Relaxed point defects in Ag2MgGeSe2S2 (C2)

Each is one defect in a periodic cell, named by the atoms that it adds and removes. Nearby atoms may have rearranged, and its site needn't be the most stable one. Unless it was free, the lattice is the bulk crystal's, which may come from another functional.

Ge in place of one Ag atom (Ag11Ge7Mg6S12Se12, charge +2, atomic moments summing to 0.7 μB), loosely relaxed in r2SCAN:
48
Lattice="4.231 -8.4767 5.1245 4.231 8.4767 5.1245 -4.7656 0 10.3024" pbc="T T T"
S 0.628 -1.347 1.906
Ag 1.609 -2.864 3.651
Ag 1.608 2.833 3.692
Se -0.415 1.279 4.376
Mg 4.177 -0.036 5.147
Mg 4.218 -5.61 5.191
Se 2.251 -1.591 5.9
Se 2.278 4.134 5.889
Ag 0.275 0.003 6.607
S 4.735 1.469 7.007
S 4.774 -4.149 7.077
S -1.796 -1.356 7.072
Ge 3.011 -2.911 7.718
Ge 3.025 2.759 7.676
Ge 3.042 8.457 7.696
S 1.258 1.535 8.321
S 1.282 -4.189 8.376
Ag 5.793 -0.024 8.734
Ag -0.841 -2.91 8.771
Ag -0.693 3.027 8.87
Se 3.748 -1.544 9.513
Se -2.722 1.295 9.539
Se 3.799 4.09 9.48
Mg 1.857 0.077 10.196
Mg 1.85 -5.653 10.279
Mg 1.876 5.655 10.27
Se -0.158 -1.568 11.013
Se 6.526 1.255 10.988
Se -0.139 4.208 11.129
Ge -2.093 -0.026 11.641
Ag 4.45 -2.814 11.745
Ag 4.494 2.829 11.72
S 2.356 -4.151 12.202
S 2.393 1.465 12.16
Ge 0.694 2.76 12.794
Ge 0.678 8.33 12.834
Ge 0.646 -2.919 12.935
S -1.123 1.441 13.422
S -1.076 -4.203 13.528
S 5.598 -1.359 13.451
Ag 3.54 0.015 13.882
Se 1.425 -1.486 14.63
Se 1.411 3.992 14.678
Mg -0.507 5.588 15.388
Se 4.152 1.24 16.205
Ag 1.989 -2.668 16.942
Ag 2.101 2.739 16.962
S 3.173 -1.324 18.698

Ge in place of one Mg atom (Ag12Ge7Mg5S12Se12, charge +2), relaxed in r2SCAN:
48
Lattice="4.231 -8.4767 5.1245 4.231 8.4767 5.1245 -4.7656 0 10.3024" pbc="T T T"
S 0.607 -1.336 1.862
Ge -1.072 -0.055 2.579
Ag 1.554 -2.86 3.646
Ag 1.708 2.856 3.636
Se -0.375 1.333 4.344
Se 2.25 -1.556 5.846
Se 2.239 4.097 5.904
Ag 0.213 0.053 6.583
S 4.794 -4.295 6.904
S 4.721 1.48 7.042
S -1.88 -1.251 7.143
Ge 2.968 -2.933 7.612
Ge 2.98 2.725 7.699
S 1.29 -4.206 8.327
S 1.285 1.414 8.388
Ag -0.76 -2.804 8.791
Ag 5.791 0.058 8.787
Ag -0.676 2.896 8.87
Se 3.839 -1.669 9.42
Se 3.728 4.134 9.455
Se -2.898 1.423 9.602
Mg 1.852 -5.651 10.276
Mg 1.854 -0.11 10.275
Mg 1.85 5.762 10.27
Se 6.599 1.431 10.946
Se -0.132 -1.671 11.134
Se -0.025 4.131 11.093
Ag 4.389 2.911 11.683
Ag 4.462 -2.81 11.764
Ag -2.086 0.049 11.768
S 2.416 -4.213 12.23
S 2.427 1.42 12.156
Ge 0.738 -2.936 12.944
Ge 0.73 2.725 12.851
S 5.585 -1.246 13.401
S -1.01 1.475 13.505
S -1.092 -4.293 13.648
Ag 3.487 0.05 13.96
Se 1.459 4.101 14.646
Se 1.454 -1.557 14.708
Ge -0.529 -5.648 15.425
Mg -0.529 0.005 15.427
Mg -0.535 5.599 15.423
Se 4.081 1.325 16.202
Ag 2.145 -2.872 16.907
Ag 2.013 2.855 16.91
Ge 4.777 -0.061 17.968
S 3.092 -1.336 18.682

One Ag vacancy (Ag31Ge16Mg16S32Se32, charge -1), relaxed in r2SCAN:
127
Lattice="4.7656 11.3023 -10.3024 -4.7656 11.3023 10.3024 15.6104 0 -5.2046" pbc="T T T"
S 17.451 9.951 -12.261
Ag 15.367 11.309 -11.812
Se 13.279 9.788 -11.088
Mg 11.276 11.297 -10.276
Se 16.05 6.918 -9.554
Se 16.043 12.587 -9.57
Se 9.282 9.883 -9.388
Ag 13.993 8.5 -8.87
Ag 14.003 14.166 -8.859
S 11.915 7.128 -8.419
S 5.387 10.091 -8.435
S 11.926 12.808 -8.412
Ge 10.172 8.42 -7.779
Ge 3.605 11.197 -7.736
Ge 10.162 14.047 -7.738
S 8.476 12.701 -7.268
S 15.092 4.268 -7.079
S 8.453 7.133 -7.077
S 15.067 9.96 -7.115
S 15.079 15.62 -7.111
Ag 6.36 8.543 -6.76
Ag 13.001 5.657 -6.678
Ag 12.967 11.319 -6.68
Ag 6.471 14.042 -6.666
Ag 12.995 16.983 -6.661
Se 10.948 4.1 -5.954
Se 10.947 9.743 -5.954
Se 10.944 15.424 -5.95
Se 4.348 6.952 -5.942
Se 4.327 12.596 -5.942
Mg 8.984 11.342 -5.279
Mg 8.994 5.654 -5.181
Mg 2.383 8.479 -5.15
Mg 8.994 16.962 -5.172
Mg 2.39 14.13 -5.148
Se 13.663 1.282 -4.409
Se 7.042 4.103 -4.385
Se 13.674 6.918 -4.425
Se 7.057 9.745 -4.446
Se 13.663 12.584 -4.425
Se 7.048 15.388 -4.42
Se 13.689 18.262 -4.425
Ag 11.61 2.828 -3.7
Ag 4.983 5.676 -3.696
Ag 11.627 8.483 -3.716
Ag 5.025 11.309 -3.727
Ag 11.611 14.151 -3.714
Ag 5.028 16.97 -3.674
Ag 11.617 19.796 -3.709
S 9.521 1.477 -3.252
S 9.538 7.129 -3.266
S 9.529 12.768 -3.297
S 9.522 18.445 -3.25
S 2.936 4.282 -3.194
S 2.929 9.958 -3.234
S 2.929 15.616 -3.234
Ge 7.777 2.736 -2.581
Ge 1.195 5.553 -2.553
Ge 7.805 8.417 -2.626
Ge 1.192 11.226 -2.575
Ge 7.809 14.044 -2.617
Ge 1.205 16.899 -2.558
Ge 7.788 19.72 -2.585
S 12.694 4.302 -1.967
S 6.077 7.138 -1.952
S 12.687 9.957 -1.967
S 6.072 12.775 -1.953
S 12.694 15.613 -1.961
S 6.028 1.501 -1.903
S 6.039 18.467 -1.927
Ag 10.616 5.668 -1.523
Ag 3.99 8.485 -1.493
Ag 10.611 11.338 -1.52
Ag 4.005 14.155 -1.494
Ag 10.606 16.976 -1.511
Ag 3.821 2.728 -1.387
Ag 4.054 19.971 -1.341
Se 8.565 4.111 -0.81
Se 1.948 6.924 -0.762
Se 8.564 9.766 -0.819
Se 1.952 12.588 -0.781
Se 8.552 15.404 -0.812
Se 1.98 18.285 -0.794
Se 1.964 1.056 -0.625
Mg 0.082 2.741 0.014
Mg 6.616 5.664 -0.03
Mg 0 8.48 0.001
Mg 6.616 11.309 -0.032
Mg 0.001 14.139 0.003
Mg 6.605 16.969 -0.032
Mg 0.039 19.859 0.041
Se 4.691 4.109 0.74
Se 11.285 6.928 0.724
Se 11.294 12.587 0.735
Se 4.666 9.758 0.753
Se 4.656 15.414 0.76
Ag 9.241 8.499 1.423
Ag 9.244 14.147 1.444
Ag 2.613 17.021 1.448
Ag 2.636 5.63 1.473
Ag 2.621 11.322 1.461
S 0.565 4.262 1.935
S 7.159 7.139 1.887
S 0.541 9.958 1.915
S 7.156 12.779 1.887
S 0.547 15.618 1.913
Ge 5.424 14.052 2.548
Ge -1.166 5.547 2.565
Ge 5.424 8.404 2.554
Ge -1.192 11.231 2.579
Ge -1.188 16.892 2.573
S 3.687 7.136 3.211
S 10.311 9.953 3.163
S 3.688 12.783 3.211
Ag 8.253 11.333 3.645
Ag 1.608 8.499 3.671
Ag 1.608 14.156 3.665
Se 6.184 9.767 4.345
Se -0.427 6.917 4.366
Se -0.429 12.58 4.379
Mg 4.23 11.31 5.13
Mg -2.374 8.479 5.153
Mg -2.375 14.139 5.167
Se 2.272 9.773 5.914
Ag 0.218 11.333 6.656
S -1.841 9.934 7.072
Ge -3.549 11.243 7.755
